Relaxed structures from a DFT study of an O vacancy near the interface of amorphous HfO2 on amorphous Al2O3

They can include metastable forms and reference structures, such as a clean host or a free molecule. Learned potentials proposed many of the starting structures, and made any amorphous part.

A reaction's end (Al52HHf40O157, charge +1), relaxed in r2SCAN:
250
Lattice="11 0 0 0 11 0 0 0 23.3476" pbc="T T T"
Al 3.317 7.161 0.023
O 0.768 4.514 0.151
Hf 0.06 6.552 0.246
Hf 1.21 9.501 0.338
Hf 4.71 2.292 0.442
O 2.438 0.167 0.538
O 9.685 3.078 0.511
O 3.763 5.456 0.537
O 7.12 7.26 0.618
Hf 8.186 1.841 0.81
Hf 4.522 9.989 0.975
Hf 8.074 8.939 1.092
O 1.754 7.605 1.172
O 10.061 8.229 1.153
O 4.43 7.832 1.331
O 8.601 10.979 1.48
O 7.49 4.981 1.581
O 1 1.938 1.673
Hf 5.371 5.826 1.843
O 6.321 9.822 1.805
O 4.42 1.156 2.018
O 5.077 3.763 1.951
O 10.201 5.644 2.017
Hf 0.078 3.767 2.146
O 0.897 9.858 2.353
O 7.075 1.773 2.629
O 3.452 9.939 2.667
Hf 2.356 0.726 2.751
O 1.659 4.408 3.031
Hf 2.9 8.003 3.072
Hf 10.671 8.335 3.143
O 8.447 9.035 3.172
Hf 8.442 5.27 3.32
O 3.916 6.291 3.328
Hf 7.382 10.893 3.358
O 9.543 3.482 3.525
O 6.604 6.469 3.488
Hf 5.283 2.639 3.655
O 1.184 7.175 3.707
O 3.473 1.838 4.137
O 9.422 6.967 4.183
O 7.082 3.985 4.336
O 1.246 0.879 4.425
O 8.95 0.566 4.484
O 4.498 4.232 4.607
Hf 2.595 5.166 4.583
Hf 7.456 7.938 4.732
O 6.352 9.763 4.734
Hf 8.375 2.521 5.038
O 3.198 8.519 4.974
O 10.77 9.168 4.971
O 6.431 1.584 5.163
Hf 10.752 0.126 5.451
O 1.879 3.533 5.563
Hf 5.713 5.558 5.623
O 7.739 6.061 5.756
O 5.74 7.589 5.856
O 1.329 6.064 6.047
Hf 4.63 9.295 6.012
O 4.158 0.277 6.091
Hf 2.612 1.654 6.086
O 10.049 5.098 6.12
Hf 10.521 7.194 6.075
O 10.272 2.094 6.17
O 8.572 8.616 6.222
O 3.809 5.85 6.479
O 1.405 0.05 6.811
O 8.088 3.189 6.901
O 4.312 2.838 6.998
Hf 0.628 4.162 7.015
Hf 5.638 1.272 7.168
O 0.916 8.223 7.303
O 9.884 10.637 7.391
O 7.711 0.834 7.501
O 6.259 5.028 7.522
Hf 8.409 5.123 7.477
Hf 2.564 6.957 7.619
Hf 7.902 9.845 7.572
O 5.857 10.134 7.693
O 1.587 2.462 7.834
O 9.59 6.936 7.85
O 3.684 8.704 7.846
Hf 9.411 1.81 8.061
Hf 0.617 9.96 8.307
O 10.055 3.817 8.408
O 1.453 5.407 8.427
Hf 4.846 4.068 8.606
O 3.834 0.821 8.681
O 5.973 2.395 8.908
O 4.047 5.953 9.302
O 10.985 0.84 9.36
O 8.377 9.243 9.359
Hf 4.305 9.965 9.389
O 8.369 5.497 9.533
Hf 2.19 1.721 9.617
O 3.151 3.566 9.697
O 2.098 10.35 9.74
Hf 9.432 7.349 9.845
O 10.981 8.724 9.879
O 8.836 2.184 9.981
O 5.783 8.448 10.009
O 2.201 7.363 10.076
Hf 2.115 5.269 10.309
O 5.87 10.965 10.398
O 0.764 3.769 10.541
Hf 9.555 4.046 10.492
O 5.587 4.011 10.78
Hf 5.585 1.916 10.859
Hf 4.489 7.187 10.868
O 10.559 6.049 10.969
Hf 7.241 9.603 11.057
Hf 1.557 9.04 11.237
O 3.671 9.041 11.231
Hf 10.171 0.852 11.277
O 3.705 1.522 11.255
O 8.362 7.848 11.484
O 1.267 1.448 11.601
O 8.242 0.265 11.761
O 8.235 4.435 12.023
Al 6.502 4.764 12.038
O 6.083 6.502 12.042
O 10.139 2.7 12.109
O 3.137 5.978 12.07
O 10.966 10.115 12.085
Al 0.839 3.189 12.223
Al 2.726 1.225 12.734
O 6.449 2.059 12.688
Al 10.62 6.242 12.739
H 0.669 7.561 12.848
Al 7.452 7.325 12.967
O 6.825 9.089 12.99
O 0.598 4.809 13.091
O 2.124 10.402 13.174
Al 8.107 1.316 13.319
O 2.225 2.947 13.342
O 8.999 6.309 13.555
O 4.205 0.651 13.678
O 9.808 0.711 13.683
O 6.58 4.565 13.83
Al 3.042 6.412 13.76
Al 0.323 10.652 13.853
Al 8.356 4.515 13.963
O 3.528 8.124 14.009
Al 5.612 1.531 14.194
O 8.621 2.787 14.291
Al 3.559 9.986 14.251
O 7.011 0.463 14.521
O 4.495 5.846 14.573
Al 1.506 4.055 14.681
O 6.765 7.309 14.747
Al 6.846 9.704 14.659
O 0.885 1.182 14.84
Al 10.214 2.09 14.901
O 2.001 5.792 15.062
Al 4.95 7.575 15.075
Al 5.482 4.563 15.18
O 10.841 9.607 15.196
O 10.824 3.786 15.33
O 5.175 9.482 15.265
O 5.252 2.785 15.407
O 8.235 9.169 15.616
O 8.413 5.172 15.793
O 3.037 10.741 15.778
Al 8.215 7.288 15.892
Al 2.189 1.3 16.035
O 2.396 3.16 15.98
O 9.991 7.051 16.182
O 9.676 1.194 16.328
Al 10.236 5.155 16.425
Al 9.332 10.398 16.356
Al 0.066 8.43 16.496
O 4.333 7.362 16.712
Al 2.269 6.227 16.826
O 5.886 4.874 16.913
Al 4.334 10.278 17.009
O 1.634 7.893 17.146
Al 5.527 2.37 17.179
O 5.292 0.703 17.291
O 0.723 5.475 17.334
O 7.266 2.824 17.383
Al 7.667 4.637 17.358
O 7.381 7.16 17.494
Al 8.546 1.642 17.578
O 10.362 9.67 17.627
O 8.035 10.966 17.615
O 2.495 1.517 17.741
Al 2.551 3.354 17.776
Al 5.641 7.62 17.846
O 9.583 4.354 17.927
O 3.209 5.152 17.886
O 5.549 9.339 18.029
O 2.968 10.05 18.212
O 4.419 3.144 18.415
Al 4.917 4.965 18.467
Al 2.128 8.633 18.686
Al 6.899 10.24 18.709
O 1.176 3.527 18.937
Al 0.172 5.038 19.029
O 7.641 5.118 19.093
O 9.166 2.042 19.15
O 5.336 6.57 19.192
Al 10.705 10.358 19.235
Al 2.696 0.491 19.258
Al 8.034 6.958 19.284
O 9.759 6.856 19.496
O 7.669 8.845 19.517
O 0.866 0.618 19.555
Al 8.837 3.828 19.603
O 0.694 8.972 19.673
O 1.149 6.249 19.944
O 3.084 7.911 19.944
O 6.723 0.428 20.091
Al 1.005 2.295 20.196
O 2.759 1.985 20.285
O 5.37 4.426 20.271
Al 3.988 3.201 20.397
O 9.462 10.763 20.394
Al 8.287 1.27 20.542
O 10.289 4.231 20.544
Al 0.027 7.542 20.458
O 3.8 10.643 20.541
Al 2.712 6.307 20.783
O 7.858 3.034 20.873
Al 5.739 6.086 20.993
O 7.29 6.97 21.019
O 3.001 4.53 21.125
Al 3.998 8.888 21.144
Al 7.267 8.711 21.229
Al 5.303 0.308 21.261
O 5.085 2.237 21.422
O 5.682 9.375 21.545
Al 6.4 3.485 21.648
O 4.342 6.967 21.726
O 0.494 2.414 21.909
Al 9.562 10.62 22.142
O 0.078 8.087 22.166
O 8.499 1.006 22.317
Al 10.394 3.873 22.353
O 6.397 5.093 22.419
O 1.951 6.353 22.424
O 8.405 9.306 22.448
O 9.456 5.542 22.72
O 3.128 8.97 22.778
Al 2.521 4.567 22.903
O 0.098 10.957 22.891
O 5.188 0.395 23.042
O 2.843 2.804 23.232
Al 1.365 1.556 23.281
O 6.64 2.724 23.304
Al 7.787 5.737 23.321

A reaction's end (Al52HHf40O157, charge +1), relaxed in r2SCAN:
250
Lattice="11 0 0 0 11 0 0 0 23.3476" pbc="T T T"
Al 7.773 5.74 0.005
Al 3.291 7.182 0.04
O 0.745 4.534 0.164
Hf 0.034 6.571 0.271
Hf 1.182 9.53 0.343
Hf 4.691 2.31 0.449
O 2.411 0.192 0.526
O 9.656 3.096 0.53
O 3.748 5.475 0.538
O 7.085 7.255 0.649
Hf 8.161 1.851 0.808
Hf 4.505 10.011 0.993
Hf 8.036 8.951 1.088
O 1.719 7.632 1.188
O 10.013 8.232 1.155
O 4.408 7.849 1.34
O 8.582 10.984 1.457
O 7.473 4.977 1.603
O 0.984 1.958 1.683
O 6.297 9.836 1.831
Hf 5.363 5.842 1.85
O 4.402 1.147 2.006
O 5.06 3.767 1.955
O 10.174 5.644 2.017
Hf 0.069 3.783 2.163
O 0.837 9.917 2.334
O 7.055 1.769 2.606
O 3.398 9.941 2.66
Hf 2.346 0.746 2.752
O 1.645 4.434 3.044
Hf 2.884 8 3.093
Hf 10.641 8.394 3.137
O 8.437 9.053 3.171
Hf 8.436 5.271 3.346
O 3.9 6.285 3.32
Hf 7.382 10.906 3.386
O 9.545 3.486 3.539
O 6.587 6.464 3.504
Hf 5.305 2.636 3.655
O 1.145 7.235 3.726
O 3.501 1.827 4.136
O 9.423 6.98 4.165
O 7.086 3.959 4.346
O 1.271 0.879 4.439
O 8.983 0.57 4.474
O 4.525 4.226 4.607
Hf 2.633 5.136 4.601
Hf 7.475 7.933 4.736
O 6.373 9.753 4.752
O 3.234 8.508 4.98
O 10.767 9.183 4.978
O 6.472 1.54 5.133
Hf 8.404 2.513 5.051
Hf 10.78 0.125 5.472
O 1.918 3.5 5.556
Hf 5.74 5.548 5.628
O 7.773 6.029 5.721
O 5.785 7.578 5.89
O 1.359 6.037 6.032
Hf 10.579 7.171 6.033
Hf 4.661 9.274 6.034
O 4.199 0.255 6.089
Hf 2.653 1.627 6.089
O 10.079 5.064 6.081
O 10.313 2.095 6.179
O 8.603 8.595 6.217
O 3.838 5.845 6.464
O 1.453 0.022 6.808
O 8.119 3.168 6.91
O 4.362 2.807 6.987
Hf 0.648 4.121 6.992
Hf 5.681 1.236 7.167
O 0.953 8.208 7.285
O 9.938 10.63 7.406
O 7.76 0.819 7.474
O 6.303 5.011 7.514
Hf 8.454 5.106 7.46
Hf 2.591 6.947 7.633
Hf 7.95 9.83 7.558
O 5.902 10.121 7.706
O 1.631 2.43 7.825
O 9.647 6.896 7.81
O 3.723 8.695 7.854
Hf 9.454 1.79 8.071
Hf 0.692 9.938 8.325
O 10.095 3.795 8.403
O 1.485 5.359 8.392
Hf 4.893 4.034 8.593
O 3.901 0.793 8.695
O 6.036 2.359 8.899
O 4.104 5.907 9.249
O 8.457 9.215 9.326
O 0.059 0.815 9.367
Hf 4.324 9.932 9.426
O 8.424 5.465 9.514
Hf 2.232 1.694 9.615
O 3.192 3.539 9.671
Hf 9.525 7.288 9.813
O 2.171 10.304 9.759
O 2.263 7.335 9.944
O 0.038 8.693 9.883
O 8.917 2.154 9.994
O 5.824 8.439 9.991
Hf 2.144 5.244 10.267
O 5.896 10.919 10.45
O 0.825 3.719 10.53
Hf 9.609 4.042 10.504
Hf 5.628 1.884 10.836
O 5.613 3.984 10.759
Hf 4.572 7.115 10.815
O 10.645 5.982 10.945
Hf 7.33 9.565 11.005
O 3.747 1.517 11.248
Hf 10.246 0.849 11.281
Hf 1.563 8.906 11.282
O 3.694 8.919 11.321
O 8.414 7.77 11.388
O 1.321 1.443 11.606
O 8.312 0.244 11.738
O 8.247 4.392 12.006
Al 6.521 4.726 12.025
O 3.237 5.937 11.985
O 6.155 6.474 12.006
O 10.204 2.707 12.137
O 0.055 10.106 12.097
Al 0.909 3.184 12.227
Al 2.775 1.233 12.726
O 6.517 2.061 12.654
Al 10.852 6.373 12.741
Al 7.578 7.257 12.909
O 7.054 9.03 12.933
O 0.769 4.814 13.092
Al 8.158 1.3 13.284
O 2.192 10.472 13.254
O 2.26 2.893 13.397
O 9.091 6.265 13.514
Al 2.791 6.313 13.644
O 4.271 0.731 13.674
O 9.855 0.701 13.681
O 6.587 4.533 13.823
Al 8.39 4.508 13.928
Al 0.365 10.642 13.871
Al 5.691 1.584 14.17
O 3.14 8.1 14.248
O 8.637 2.771 14.28
Al 3.658 10.125 14.255
O 4.43 5.863 14.401
O 7.036 0.445 14.492
Al 6.898 9.674 14.549
Al 1.519 4.007 14.716
O 6.799 7.224 14.697
O 5.184 9.322 14.836
O 0.889 1.161 14.92
Al 10.223 2.078 14.905
Al 4.979 7.489 14.997
H 2.527 8.152 15.003
Al 5.43 4.588 15.123
O 2.025 5.713 15.143
O 10.856 9.602 15.21
O 10.83 3.777 15.333
O 5.26 2.78 15.419
O 8.213 9.158 15.615
O 8.416 5.161 15.78
O 3.181 10.809 15.83
Al 8.205 7.269 15.863
O 2.409 3.148 16.038
Al 2.197 1.322 16.076
O 9.967 7.047 16.2
O 9.664 1.195 16.331
Al 10.219 5.155 16.421
Al 9.293 10.404 16.362
Al 0.021 8.427 16.507
O 4.36 7.31 16.628
O 5.832 4.863 16.883
Al 2.241 6.198 16.864
O 1.634 7.906 17.119
Al 5.534 2.429 17.207
Al 7.632 4.673 17.333
Al 4.2 10.468 17.258
O 7.272 2.856 17.383
O 0.687 5.498 17.358
O 5.351 0.75 17.513
O 7.346 7.146 17.453
Al 8.543 1.663 17.575
O 10.324 9.674 17.633
O 8.002 10.994 17.596
O 2.534 1.497 17.791
Al 2.559 3.354 17.827
Al 5.616 7.639 17.794
O 9.566 4.376 17.942
O 5.45 9.364 17.916
O 3.18 5.174 17.954
O 2.817 10.081 18.293
O 4.402 3.173 18.44
Al 4.905 4.997 18.485
Al 6.771 10.337 18.634
Al 2.04 8.615 18.718
O 1.144 3.531 18.926
Al 0.136 5.036 19.03
O 7.589 5.132 19.073
O 9.148 2.046 19.155
O 5.324 6.617 19.168
Al 10.642 10.373 19.244
Al 7.957 6.991 19.261
Al 2.59 0.52 19.365
O 7.517 8.889 19.435
O 9.675 6.907 19.51
O 0.778 0.661 19.586
Al 8.794 3.842 19.592
O 0.622 8.982 19.693
O 1.083 6.273 19.955
O 3.038 7.923 19.951
O 6.672 0.447 20.097
Al 0.915 2.35 20.224
O 2.682 2.031 20.33
O 5.314 4.475 20.291
Al 3.937 3.234 20.427
O 9.389 10.746 20.395
Al 8.24 1.279 20.535
O 10.264 4.212 20.543
Al 10.946 7.553 20.485
O 3.75 10.671 20.56
O 7.797 3.046 20.84
Al 2.657 6.324 20.797
Al 5.713 6.129 21.004
O 7.248 7.028 20.997
O 2.941 4.555 21.137
Al 7.218 8.773 21.173
Al 3.956 8.897 21.162
Al 5.266 0.33 21.274
O 5.043 2.266 21.43
O 5.632 9.404 21.539
Al 6.367 3.514 21.651
O 4.306 6.993 21.727
O 0.451 2.438 21.943
Al 9.516 10.631 22.149
O 0.034 8.098 22.182
O 8.475 1.037 22.304
Al 10.361 3.894 22.38
O 6.396 5.126 22.412
O 1.92 6.379 22.442
O 8.342 9.324 22.435
O 9.432 5.553 22.72
O 3.098 8.987 22.79
Al 2.494 4.591 22.924
O 0.065 10.963 22.872
O 5.177 0.413 23.048
O 2.823 2.828 23.242
Al 1.347 1.584 23.293
O 6.617 2.749 23.296

A reaction's end (Al52HHf40O157, charge +1), relaxed in HSE06:
250
Lattice="11 0 0 0 11 0 0 0 23.3476" pbc="T T T"
Al 3.313 7.165 0.019
O 0.764 4.519 0.152
Hf 0.052 6.554 0.243
Hf 1.202 9.508 0.335
Hf 4.705 2.289 0.432
O 2.422 0.177 0.529
O 9.683 3.071 0.51
O 3.762 5.46 0.53
O 7.132 7.263 0.599
Hf 8.179 1.837 0.797
Hf 4.519 9.992 0.97
O 10.056 8.228 1.149
Hf 8.07 8.939 1.076
O 1.747 7.613 1.162
O 4.422 7.829 1.332
O 8.59 10.98 1.473
O 7.466 4.989 1.578
O 1.003 1.948 1.675
O 6.32 9.821 1.794
Hf 5.353 5.818 1.851
O 4.407 1.149 2.004
O 5.064 3.755 1.95
O 10.184 5.638 2.007
Hf 0.074 3.773 2.147
O 0.879 9.869 2.342
O 7.064 1.764 2.617
O 3.43 9.935 2.642
Hf 2.356 0.73 2.744
O 1.635 4.416 3.055
Hf 2.891 8.002 3.064
Hf 10.657 8.359 3.142
O 8.443 9.033 3.159
Hf 8.434 5.272 3.309
O 3.897 6.283 3.32
Hf 7.39 10.889 3.347
O 9.536 3.492 3.524
O 6.599 6.467 3.493
Hf 5.291 2.638 3.656
O 1.169 7.209 3.706
O 3.483 1.832 4.136
O 9.419 6.97 4.18
O 7.086 3.982 4.33
O 1.257 0.877 4.428
O 8.954 0.575 4.473
O 4.511 4.235 4.607
Hf 2.609 5.154 4.594
Hf 7.464 7.936 4.731
O 6.361 9.761 4.725
Hf 8.379 2.522 5.039
O 3.228 8.529 4.953
O 10.758 9.175 4.974
O 6.439 1.591 5.167
Hf 10.756 0.133 5.45
O 1.89 3.53 5.579
Hf 5.726 5.558 5.628
O 7.748 6.055 5.752
O 5.758 7.59 5.86
O 1.343 6.066 6.048
Hf 4.647 9.295 6.007
O 4.168 0.278 6.106
Hf 2.619 1.649 6.083
O 10.069 5.11 6.139
Hf 10.532 7.198 6.073
O 10.271 2.086 6.168
O 8.569 8.619 6.223
O 3.819 5.859 6.472
O 1.402 0.053 6.808
O 8.11 3.191 6.903
O 4.328 2.835 7.009
Hf 0.645 4.164 7.029
Hf 5.645 1.272 7.179
O 0.925 8.223 7.303
O 9.889 10.641 7.391
O 7.719 0.834 7.512
O 6.272 5.024 7.521
Hf 8.426 5.127 7.477
Hf 2.572 6.961 7.614
Hf 7.913 9.847 7.576
O 5.869 10.133 7.691
O 1.597 2.456 7.839
O 9.593 6.946 7.85
O 3.697 8.7 7.84
Hf 9.421 1.813 8.063
Hf 0.621 9.965 8.309
O 10.07 3.816 8.414
O 1.478 5.407 8.429
Hf 4.866 4.065 8.617
O 3.856 0.82 8.704
O 5.984 2.392 8.921
O 4.066 5.944 9.321
O 10.996 0.828 9.365
O 8.38 9.235 9.363
Hf 4.317 9.957 9.39
O 8.39 5.497 9.53
Hf 2.204 1.717 9.625
O 3.169 3.558 9.697
O 2.108 10.344 9.733
Hf 9.438 7.348 9.847
O 10.995 8.721 9.879
O 8.872 2.182 9.987
O 5.784 8.45 10.019
O 2.221 7.356 10.083
Hf 2.147 5.265 10.31
O 5.872 10.959 10.412
Hf 9.571 4.051 10.499
O 0.785 3.781 10.555
O 5.597 4 10.79
Hf 5.577 1.908 10.866
Hf 4.493 7.19 10.881
O 10.55 6.048 10.982
Hf 7.249 9.599 11.063
Hf 1.563 9.04 11.235
O 3.672 9.041 11.23
Hf 10.181 0.861 11.286
O 3.699 1.522 11.269
O 8.367 7.847 11.487
O 1.271 1.452 11.603
O 8.252 0.264 11.761
O 8.239 4.433 12.024
Al 6.51 4.761 12.041
O 6.092 6.497 12.043
O 10.152 2.712 12.111
O 3.145 5.979 12.079
O 10.981 10.117 12.089
Al 0.847 3.194 12.232
Al 2.723 1.224 12.746
O 6.448 2.048 12.691
Al 10.62 6.235 12.746
H 0.668 7.555 12.855
Al 7.46 7.318 12.968
O 6.837 9.081 12.991
O 0.605 4.81 13.104
O 2.128 10.408 13.188
Al 8.106 1.308 13.318
O 2.217 2.941 13.357
O 9.001 6.301 13.56
O 4.204 0.654 13.687
O 9.818 0.719 13.671
O 6.583 4.561 13.831
Al 3.046 6.408 13.77
Al 0.327 10.652 13.858
Al 8.357 4.51 13.961
O 3.528 8.122 14.014
Al 5.617 1.524 14.198
O 8.62 2.782 14.284
Al 3.564 9.988 14.261
O 7.013 0.452 14.515
O 4.502 5.846 14.575
Al 1.498 4.052 14.69
O 6.769 7.316 14.748
Al 6.847 9.691 14.658
O 0.878 1.177 14.853
Al 10.211 2.087 14.898
O 2.007 5.785 15.069
Al 4.951 7.575 15.077
Al 5.486 4.561 15.18
O 10.833 9.608 15.196
O 10.815 3.784 15.332
O 5.175 9.482 15.257
O 5.257 2.783 15.406
O 8.233 9.167 15.623
O 8.41 5.17 15.797
O 3.045 10.749 15.785
Al 8.213 7.288 15.896
Al 2.186 1.303 16.039
O 2.386 3.155 15.988
O 9.985 7.052 16.184
O 9.659 1.192 16.319
Al 10.224 5.153 16.429
Al 9.328 10.398 16.357
Al 0.057 8.432 16.497
O 4.344 7.361 16.711
Al 2.25 6.22 16.83
O 5.881 4.865 16.913
Al 4.331 10.29 17.018
O 1.625 7.89 17.148
Al 5.523 2.377 17.179
O 5.293 0.71 17.304
O 0.709 5.472 17.336
O 7.262 2.827 17.384
Al 7.66 4.639 17.361
O 7.378 7.15 17.495
Al 8.537 1.642 17.573
O 10.365 9.68 17.623
O 8.033 10.966 17.615
O 2.488 1.516 17.744
Al 2.546 3.352 17.78
Al 5.644 7.622 17.845
O 9.576 4.355 17.93
O 3.198 5.152 17.882
O 5.546 9.342 18.021
O 2.961 10.05 18.214
O 4.41 3.15 18.41
Al 4.905 4.968 18.46
Al 2.12 8.634 18.686
Al 6.892 10.243 18.704
O 1.171 3.529 18.94
Al 0.162 5.035 19.033
O 9.157 2.04 19.143
O 7.636 5.115 19.094
O 5.327 6.569 19.185
Al 10.703 10.363 19.233
Al 2.689 0.493 19.259
Al 8.029 6.953 19.284
O 9.752 6.85 19.502
O 7.659 8.844 19.505
O 0.863 0.62 19.56
Al 8.831 3.823 19.599
O 0.682 8.97 19.667
O 1.142 6.247 19.945
O 3.069 7.916 19.949
O 6.716 0.423 20.09
Al 1.004 2.298 20.197
O 2.757 1.99 20.278
O 5.358 4.428 20.264
Al 3.98 3.209 20.395
O 9.456 10.765 20.385
Al 8.278 1.268 20.531
O 10.282 4.219 20.545
Al 0.021 7.539 20.455
O 3.791 10.644 20.538
Al 2.706 6.311 20.785
O 7.846 3.026 20.86
Al 5.733 6.086 20.984
O 7.277 6.978 21.006
O 2.995 4.536 21.125
Al 3.99 8.89 21.142
Al 7.256 8.715 21.214
Al 5.295 0.305 21.253
O 5.076 2.243 21.42
O 5.673 9.377 21.533
Al 6.395 3.485 21.637
O 4.334 6.969 21.718
O 0.497 2.418 21.911
Al 9.554 10.623 22.13
O 0.07 8.077 22.161
O 8.495 1.009 22.306
Al 10.39 3.871 22.356
O 6.404 5.093 22.399
O 1.947 6.354 22.425
O 8.394 9.313 22.433
O 9.451 5.533 22.721
O 3.13 8.974 22.78
Al 2.517 4.574 22.899
O 0.084 10.949 22.883
O 5.177 0.396 23.031
O 2.841 2.813 23.23
Al 1.365 1.572 23.285
O 6.632 2.724 23.295
Al 7.781 5.732 23.318

A reaction's end (Al52HHf40O157, charge +1), relaxed in HSE06:
250
Lattice="11 0 0 0 11 0 0 0 23.3476" pbc="T T T"
Al 3.307 7.177 0.021
O 0.761 4.527 0.156
Hf 0.047 6.562 0.253
Hf 1.189 9.52 0.339
Hf 4.699 2.295 0.437
O 2.41 0.186 0.525
O 9.678 3.076 0.513
O 3.762 5.47 0.524
O 7.133 7.26 0.618
Hf 8.172 1.845 0.804
Hf 4.517 10.001 0.976
Hf 8.065 8.946 1.074
O 1.743 7.625 1.159
O 10.05 8.234 1.153
O 4.42 7.835 1.331
O 8.591 10.986 1.467
O 7.462 4.98 1.593
O 1 1.957 1.68
O 6.318 9.829 1.796
Hf 5.348 5.821 1.857
O 4.4 1.143 2
O 5.054 3.756 1.954
O 10.172 5.638 2.009
Hf 0.072 3.78 2.154
O 0.862 9.889 2.339
O 7.055 1.762 2.61
O 3.414 9.935 2.638
Hf 2.348 0.732 2.748
O 1.631 4.426 3.058
Hf 2.888 7.998 3.064
Hf 10.648 8.377 3.149
O 8.44 9.039 3.16
Hf 8.433 5.271 3.325
O 3.893 6.277 3.313
Hf 7.391 10.893 3.359
O 9.54 3.493 3.535
O 6.595 6.462 3.502
Hf 5.294 2.634 3.657
O 1.159 7.225 3.696
O 3.487 1.828 4.133
O 9.418 6.973 4.181
O 7.089 3.971 4.34
O 1.263 0.869 4.439
O 8.966 0.578 4.474
O 4.519 4.23 4.606
Hf 2.617 5.146 4.604
Hf 7.467 7.935 4.735
O 6.362 9.752 4.721
O 3.232 8.523 4.947
O 10.754 9.176 4.984
Hf 8.389 2.52 5.051
O 6.456 1.569 5.153
Hf 10.762 0.128 5.468
O 1.902 3.514 5.575
Hf 5.73 5.554 5.627
O 7.755 6.047 5.753
O 5.769 7.585 5.868
O 1.33 6.052 6.034
Hf 4.651 9.28 6.007
O 4.18 0.263 6.087
Hf 2.63 1.631 6.083
O 10.058 5.094 6.139
Hf 10.525 7.185 6.079
O 10.284 2.09 6.184
O 8.571 8.609 6.232
O 3.815 5.868 6.439
O 1.413 0.031 6.816
O 8.111 3.177 6.916
O 4.345 2.813 6.997
Hf 0.634 4.132 7.012
Hf 5.66 1.243 7.167
O 0.922 8.207 7.302
O 9.9 10.632 7.4
O 7.731 0.818 7.506
O 6.275 5.008 7.516
Hf 8.427 5.117 7.487
Hf 2.567 6.949 7.614
Hf 7.927 9.832 7.593
O 5.88 10.12 7.685
O 1.602 2.433 7.83
O 3.705 8.687 7.833
O 9.594 6.931 7.862
Hf 9.424 1.805 8.08
Hf 0.636 9.945 8.322
O 10.071 3.806 8.427
O 1.488 5.364 8.397
Hf 4.88 4.026 8.606
O 3.861 0.791 8.673
O 5.999 2.354 8.917
O 4.093 5.906 9.261
O 0.006 0.812 9.369
O 8.41 9.24 9.382
Hf 4.312 9.938 9.389
O 8.392 5.483 9.543
Hf 2.217 1.676 9.603
O 3.179 3.524 9.676
O 2.121 10.32 9.735
Hf 9.449 7.321 9.871
O 0.01 8.69 9.892
O 8.887 2.166 10.006
O 2.245 7.321 9.99
O 5.811 8.444 9.989
Hf 2.171 5.237 10.268
O 5.875 10.934 10.417
Hf 9.581 4.054 10.527
O 0.795 3.783 10.561
O 5.603 3.974 10.78
Hf 4.535 7.153 10.808
Hf 5.606 1.885 10.862
O 10.544 6.023 11.021
Hf 7.261 9.587 11.069
O 3.723 1.492 11.242
O 3.667 8.977 11.212
Hf 10.198 0.85 11.289
Hf 1.549 8.958 11.259
O 8.356 7.835 11.48
O 1.294 1.438 11.585
O 8.264 0.252 11.773
O 8.218 4.4 12.036
Al 6.495 4.739 12.044
O 3.244 5.913 11.989
O 6.101 6.479 12.025
O 10.18 2.703 12.125
O 0.005 10.108 12.098
Al 0.883 3.166 12.217
Al 2.753 1.179 12.713
O 6.47 2.047 12.694
Al 10.767 6.342 12.791
Al 7.467 7.292 12.962
O 6.842 9.057 13.002
O 0.682 4.769 13.148
O 2.137 10.429 13.224
Al 8.12 1.301 13.323
O 2.254 2.876 13.357
O 4.255 0.614 13.642
O 8.994 6.296 13.568
Al 2.969 6.499 13.604
O 9.829 0.715 13.683
O 6.551 4.562 13.846
Al 8.348 4.521 13.948
Al 0.335 10.647 13.871
O 3.56 8.143 13.981
Al 5.635 1.512 14.185
O 8.624 2.789 14.289
Al 3.589 9.999 14.26
O 7.021 0.435 14.523
O 4.347 5.798 14.556
Al 1.489 3.95 14.661
Al 6.835 9.669 14.664
O 6.717 7.27 14.754
O 0.872 1.207 14.889
Al 10.201 2.086 14.911
H 1.106 6.374 14.879
O 1.949 5.915 15.089
Al 4.906 7.528 15.059
Al 5.408 4.544 15.156
O 10.825 9.639 15.238
O 5.167 9.455 15.293
O 5.238 2.745 15.413
O 10.833 3.78 15.369
O 8.228 9.135 15.614
O 8.427 5.175 15.807
O 3.09 10.806 15.777
Al 8.211 7.251 15.862
Al 2.201 1.334 16.038
O 2.432 3.213 15.985
O 10.002 7.049 16.195
O 9.644 1.19 16.325
Al 9.304 10.395 16.355
Al 10.246 5.158 16.459
Al 0.034 8.458 16.534
O 4.241 7.297 16.704
O 5.847 4.876 16.884
Al 2.37 6.321 16.957
Al 4.322 10.306 17.028
Al 5.527 2.357 17.188
O 1.612 7.941 17.19
Al 7.626 4.66 17.334
O 0.776 5.506 17.319
O 5.337 0.682 17.399
O 7.26 2.844 17.361
O 7.346 7.137 17.464
Al 8.515 1.639 17.567
O 7.997 10.969 17.59
O 2.507 1.554 17.736
O 10.326 9.689 17.651
Al 2.559 3.382 17.794
Al 5.603 7.592 17.817
O 9.627 4.396 17.964
O 3.223 5.152 17.958
O 5.491 9.303 18.003
O 2.935 10.092 18.208
O 4.436 3.144 18.417
Al 4.944 4.945 18.491
Al 2.091 8.698 18.727
Al 6.815 10.279 18.663
O 1.176 3.544 18.934
Al 0.175 5.045 19.02
O 9.131 2.054 19.131
O 7.62 5.117 19.064
O 5.324 6.567 19.178
Al 10.679 10.396 19.245
Al 2.679 0.528 19.261
Al 8 6.985 19.259
O 0.848 0.656 19.542
O 9.72 6.897 19.499
O 7.613 8.878 19.467
Al 8.833 3.842 19.594
O 0.659 9.01 19.704
O 1.124 6.275 19.94
O 3.06 7.936 19.944
O 6.693 0.442 20.081
Al 0.988 2.327 20.204
O 2.745 2.015 20.28
O 5.356 4.439 20.284
Al 3.973 3.224 20.418
O 9.435 10.793 20.393
Al 8.256 1.284 20.528
O 10.291 4.221 20.546
Al 10.992 7.558 20.463
O 3.776 10.662 20.534
Al 2.692 6.326 20.785
O 7.842 3.049 20.858
Al 5.73 6.106 20.995
O 7.262 7.006 20.98
O 2.982 4.552 21.125
Al 3.981 8.906 21.146
Al 7.246 8.746 21.183
Al 5.283 0.318 21.255
O 5.071 2.257 21.43
O 5.662 9.395 21.524
Al 6.397 3.5 21.651
O 4.324 6.983 21.711
O 0.491 2.426 21.918
Al 9.53 10.642 22.14
O 0.055 8.078 22.169
O 8.466 1.024 22.306
Al 10.385 3.881 22.364
O 6.413 5.114 22.402
O 1.94 6.365 22.425
O 8.376 9.322 22.424
O 9.447 5.537 22.723
O 3.123 8.985 22.78
Al 2.511 4.587 22.904
O 0.067 10.956 22.881
O 5.169 0.403 23.031
O 2.837 2.824 23.228
Al 1.36 1.584 23.291
O 6.625 2.74 23.302
Al 7.786 5.73 23.344
